Relaxed structures: P-3m1 CaMg2Sb2(0001) on F-43m GaAs(110)

5 cells of CaMg2Sb2(0001) on 4 of GaAs(110), with [1-100] along [1-10]; the film is strained by −0.8% and −2.8% in the plane and +1.2% along its normal. The learned potential PET-MAD placed the film on the substrate, for up to three pairs of terminations. DFT then relaxed up to 6 Å on each side of the interface, with the rest of the substrate held and the rest of the film rigid, and the same atoms of each slab alone.

The interface (48 As, 15 Ca, 48 Ga, 30 Mg and 30 Sb atoms), relaxed in r2SCAN+rVV10:
171
Lattice="-7.9899 0 0 -3.9949 -11.2994 0 0 0 60.48" pbc="T T F"
As -7.998 -10.071 7.703
As -4.003 -10.071 7.703
As -7.998 -4.421 7.703
As -4.003 -4.421 7.703
Ga -9.995 -8.879 8.373
Ga -6 -8.879 8.373
Ga -6 -3.229 8.373
Ga -2.005 -3.229 8.373
Ga -7.991 -11.285 9.857
Ga -3.996 -11.285 9.857
Ga -7.991 -5.635 9.857
Ga -3.996 -5.635 9.857
As -9.99 -7.053 9.957
As -5.995 -7.053 9.957
As -5.995 -1.403 9.957
As -2 -1.403 9.957
As -7.991 -9.912 11.922
As -3.996 -9.912 11.922
As -7.991 -4.263 11.922
As -3.996 -4.263 11.922
Ga -9.988 -8.489 11.954
Ga -5.992 -8.489 11.954
Ga -5.992 -2.839 11.954
Ga -1.998 -2.839 11.954
As -9.987 -7.062 13.936
As -5.992 -7.062 13.936
Ga -7.99 -5.65 13.936
Ga -3.995 -5.65 13.936
As -5.992 -1.412 13.936
As -1.998 -1.412 13.936
Ga -3.995 0 13.936
Ga 0 0 13.936
As -7.99 -9.887 15.933
As -3.995 -9.887 15.933
Ga -9.987 -8.475 15.933
Ga -5.992 -8.475 15.933
As -7.99 -4.237 15.933
As -3.995 -4.237 15.933
Ga -5.992 -2.825 15.933
Ga -1.998 -2.825 15.933
As -9.987 -7.062 17.931
As -5.992 -7.062 17.931
Ga -7.99 -5.65 17.931
Ga -3.995 -5.65 17.931
As -5.992 -1.412 17.931
As -1.998 -1.412 17.931
Ga -3.995 0 17.931
Ga 0 0 17.931
As -7.99 -9.887 19.928
As -3.995 -9.887 19.928
Ga -9.987 -8.475 19.928
Ga -5.992 -8.475 19.928
As -7.99 -4.237 19.928
As -3.995 -4.237 19.928
Ga -5.992 -2.825 19.928
Ga -1.998 -2.825 19.928
As -9.987 -7.062 21.926
As -5.992 -7.062 21.926
Ga -7.99 -5.65 21.926
Ga -3.995 -5.65 21.926
As -5.992 -1.412 21.926
As -1.998 -1.412 21.926
Ga -3.995 0 21.926
Ga 0 0 21.926
As -7.99 -9.887 23.923
As -3.995 -9.887 23.923
Ga -9.987 -8.475 23.923
Ga -5.992 -8.475 23.923
As -7.99 -4.237 23.923
As -3.995 -4.237 23.923
Ga -5.992 -2.825 23.923
Ga -1.998 -2.825 23.923
Ga -11.97 -11.285 25.949
As -9.999 -7.053 25.898
As -5.988 -7.08 25.911
Ga -7.988 -5.687 25.869
As -5.984 -1.405 25.893
As -2.001 -1.38 25.892
Ga -7.999 -11.274 25.967
Ga -4.005 -5.63 25.965
As -8.006 -4.195 27.808
Ga -9.95 -8.453 27.882
Ga -6.007 -8.537 27.875
Ga -5.993 -2.804 27.881
Ga -2.012 -2.796 27.861
As -8.01 -9.927 28.044
As -3.963 -9.861 27.966
As -3.987 -4.223 27.996
Ga -7.989 -5.933 29.427
As -5.984 -7.124 29.837
As -6.109 -1.537 29.907
As -1.97 -1.518 29.89
Ga -4.038 -11.277 29.976
As -9.97 -7.186 30.017
Ga -4 -5.717 29.988
Ga -4.041 -0.29 29.99
Mg -9.447 -9.246 31.886
Mg -5.621 -2.826 32.122
Mg -5.681 -7.687 32.303
Mg -9.379 -5.434 32.323
Mg -1.595 -1.083 32.388
Sb -4.087 -9.985 32.563
Sb -4.171 -5.214 32.745
Sb -4.242 -0.442 32.933
Sb -8.124 -3.18 33.294
Sb -8.124 -7.549 33.556
Ca -6.821 -0.749 34.882
Ca -6.806 -9.868 35.015
Ca -2.828 -7.587 34.987
Ca -6.756 -5.281 35.048
Ca -2.815 -3.09 34.954
Sb -9.477 -9.846 36.844
Sb -5.443 -7.583 36.826
Sb -5.448 -3.03 36.816
Sb -1.467 -0.801 36.809
Sb -9.479 -5.315 36.858
Mg -4.114 -9.835 37.789
Mg -8.109 -7.575 37.789
Mg -4.114 -5.315 37.789
Mg -8.109 -3.055 37.789
Mg -4.114 -0.795 37.789
Mg -9.467 -9.836 39.752
Mg -5.472 -7.576 39.752
Mg -9.467 -5.316 39.752
Mg -5.472 -3.056 39.752
Mg -1.477 -0.797 39.752
Sb -4.124 -9.836 40.707
Sb -8.119 -7.576 40.707
Sb -4.124 -5.316 40.707
Sb -8.119 -3.056 40.707
Sb -4.124 -0.796 40.707
Ca -6.791 -9.836 42.585
Ca -2.796 -7.576 42.585
Ca -6.791 -5.316 42.585
Ca -2.796 -3.056 42.585
Ca -6.791 -0.796 42.585
Sb -9.458 -9.835 44.463
Sb -5.463 -7.575 44.463
Sb -9.458 -5.315 44.463
Sb -5.463 -3.055 44.463
Sb -1.468 -0.795 44.463
Mg -4.114 -9.835 45.418
Mg -8.109 -7.575 45.418
Mg -4.114 -5.315 45.418
Mg -8.109 -3.055 45.418
Mg -4.114 -0.795 45.418
Mg -9.467 -9.836 47.381
Mg -5.472 -7.576 47.381
Mg -9.467 -5.316 47.381
Mg -5.472 -3.056 47.381
Mg -1.477 -0.797 47.381
Sb -4.124 -9.836 48.336
Sb -8.119 -7.576 48.336
Sb -4.124 -5.316 48.336
Sb -8.119 -3.056 48.336
Sb -4.124 -0.796 48.336
Ca -6.78 -9.838 50.19
Ca -2.785 -7.578 50.19
Ca -6.78 -5.318 50.19
Ca -2.785 -3.058 50.19
Ca -6.78 -0.798 50.19
Sb -9.454 -9.837 52.158
Sb -5.46 -7.577 52.158
Sb -9.455 -5.317 52.158
Sb -5.46 -3.058 52.158
Sb -1.465 -0.798 52.158
Mg -4.11 -9.835 52.818
Mg -8.105 -7.575 52.818
Mg -4.11 -5.315 52.818
Mg -8.105 -3.055 52.818
Mg -4.11 -0.796 52.818

The strained slab of P-3m1 CaMg2Sb2(0001) alone (15 Ca, 30 Mg and 30 Sb atoms), relaxed in r2SCAN+rVV10:
75
Lattice="-7.9899 0 0 -3.9949 -11.2994 0 0 0 33.6" pbc="T T F"
Mg -9.482 -9.829 6.566
Mg -5.486 -7.57 6.566
Mg -9.481 -5.309 6.568
Mg -5.487 -3.05 6.566
Mg -1.491 -0.789 6.567
Sb -4.135 -9.83 7.234
Sb -8.128 -7.57 7.232
Sb -4.134 -5.31 7.232
Sb -8.129 -3.05 7.233
Sb -4.134 -0.792 7.23
Ca -6.805 -9.833 9.199
Ca -2.808 -7.574 9.196
Ca -6.803 -5.314 9.197
Ca -2.808 -3.054 9.197
Ca -6.804 -0.794 9.196
Sb -9.462 -9.833 11.053
Sb -5.467 -7.573 11.054
Sb -9.462 -5.315 11.054
Sb -5.466 -3.054 11.053
Sb -1.472 -0.794 11.054
Mg -4.116 -9.834 12.005
Mg -8.111 -7.574 12.005
Mg -4.116 -5.314 12.005
Mg -8.111 -3.054 12.005
Mg -4.116 -0.794 12.005
Mg -9.469 -9.835 13.968
Mg -5.474 -7.575 13.968
Mg -9.469 -5.315 13.968
Mg -5.474 -3.055 13.968
Mg -1.479 -0.795 13.968
Sb -4.126 -9.835 14.922
Sb -8.121 -7.575 14.922
Sb -4.126 -5.315 14.922
Sb -8.121 -3.055 14.922
Sb -4.126 -0.795 14.922
Ca -6.793 -9.835 16.8
Ca -2.798 -7.575 16.8
Ca -6.793 -5.315 16.8
Ca -2.798 -3.055 16.8
Ca -6.793 -0.795 16.8
Sb -9.46 -9.834 18.679
Sb -5.465 -7.574 18.679
Sb -9.46 -5.314 18.679
Sb -5.465 -3.054 18.679
Sb -1.47 -0.794 18.679
Mg -4.116 -9.834 19.634
Mg -8.111 -7.574 19.634
Mg -4.116 -5.314 19.634
Mg -8.111 -3.054 19.634
Mg -4.116 -0.794 19.634
Mg -9.469 -9.835 21.596
Mg -5.474 -7.575 21.596
Mg -9.469 -5.315 21.596
Mg -5.474 -3.055 21.596
Mg -1.479 -0.795 21.596
Sb -4.126 -9.835 22.551
Sb -8.121 -7.575 22.551
Sb -4.126 -5.315 22.551
Sb -8.121 -3.055 22.551
Sb -4.126 -0.795 22.551
Ca -6.782 -9.837 24.405
Ca -2.787 -7.577 24.405
Ca -6.782 -5.317 24.405
Ca -2.788 -3.057 24.405
Ca -6.782 -0.797 24.405
Sb -9.457 -9.836 26.374
Sb -5.462 -7.576 26.374
Sb -9.457 -5.316 26.374
Sb -5.462 -3.056 26.374
Sb -1.467 -0.797 26.374
Mg -4.112 -9.834 27.034
Mg -8.107 -7.574 27.034
Mg -4.112 -5.314 27.034
Mg -8.107 -3.054 27.034
Mg -4.112 -0.794 27.034
